Relaxed crystal structures

SrAgGe2 (Pnma), relaxed in r2SCAN:
{"group": "Pnma", "cell": {"a": 7.185, "b": 4.485, "c": 11.454}, "sites": [["Sr", "4c", 0.1422, 0.25, 0.1388], ["Ag", "4c", 0.142, 0.25, 0.4336], ["Ge", "4c", 0.0335, 0.25, 0.6573], ["Ge", "4c", 0.1822, 0.25, 0.855]]}

SrAgGe2 (Cmcm), relaxed in r2SCAN:
{"group": "Cmcm", "cell": {"a": 4.56, "b": 19.198, "c": 4.204}, "sites": [["Sr", "4c", 0, 0.1032, 0.25], ["Ag", "4c", 0, 0.3307, 0.25], ["Ge", "4c", 0, 0.4643, 0.25], ["Ge", "4c", 0, 0.7535, 0.25]]}

Y4Pd2InGe4 (C2/m), relaxed in r2SCAN:
{"group": "C2/m", "cell": {"a": 15.818, "b": 4.249, "c": 7.153, "beta": 107.78}, "sites": [["Y", "4i", 0.3444, 0, 0.0763], ["Y", "4i", 0.4128, 0, 0.6197], ["Pd", "4i", 0.2191, 0, 0.6301], ["In", "2a", 0, 0, 0], ["Ge", "4i", 0.0621, 0, 0.6577], ["Ge", "4i", 0.1921, 0, 0.2386]]}

Li2Y4InGe4 (C2/m), relaxed in r2SCAN:
{"group": "C2/m", "cell": {"a": 16.003, "b": 4.254, "c": 7.182, "beta": 105.93}, "sites": [["Y", "4i", 0.3501, 0, 0.0806], ["Y", "4i", 0.4187, 0, 0.6377], ["Li", "4i", 0.2208, 0, 0.6193], ["In", "2a", 0, 0, 0], ["Ge", "4i", 0.0619, 0, 0.65], ["Ge", "4i", 0.19, 0, 0.2248]]}

Ba2Al3Ge (Pmm2), relaxed in r2SCAN:
{"group": "Pmm2", "cell": {"a": 4.486, "b": 5.196, "c": 7.754}, "sites": [["Ba", "1a", 0, 0, 0], ["Ba", "1c", 0.5, 0, 0.4894], ["Al", "1b", 0, 0.5, 0.3268], ["Al", "1b", 0, 0.5, 0.6645], ["Al", "1d", 0.5, 0.5, 0.83], ["Ge", "1d", 0.5, 0.5, 0.1589]]}

Pr2Ga2Ge (Cmcm), relaxed in r2SCAN:
{"group": "Cmcm", "cell": {"a": 4.172, "b": 26.163, "c": 4.395}, "sites": [["Pr", "4c", 0, 0.072, 0.25], ["Pr", "4c", 0, 0.7035, 0.25], ["Ga", "4c", 0, 0.3836, 0.25], ["Ga", "4c", 0, 0.4775, 0.25], ["Ge", "4c", 0, 0.8268, 0.25]]}

Pr2Ga2Ge (Immm), relaxed in r2SCAN:
{"group": "Immm", "cell": {"a": 9.352, "b": 6.261, "c": 4.09}, "sites": [["Pr", "4f", 0.2203, 0.5, 0], ["Ge", "2a", 0, 0, 0], ["Ga", "4h", 0, 0.2835, 0.5]]}

Na2Ga2Ge (Cmcm), relaxed in r2SCAN:
{"group": "Cmcm", "cell": {"a": 4.078, "b": 25.715, "c": 4.467}, "sites": [["Na", "4c", 0, 0.0779, 0.25], ["Na", "4c", 0, 0.7088, 0.25], ["Ga", "4c", 0, 0.3804, 0.25], ["Ga", "4c", 0, 0.4777, 0.25], ["Ge", "4c", 0, 0.8293, 0.25]]}
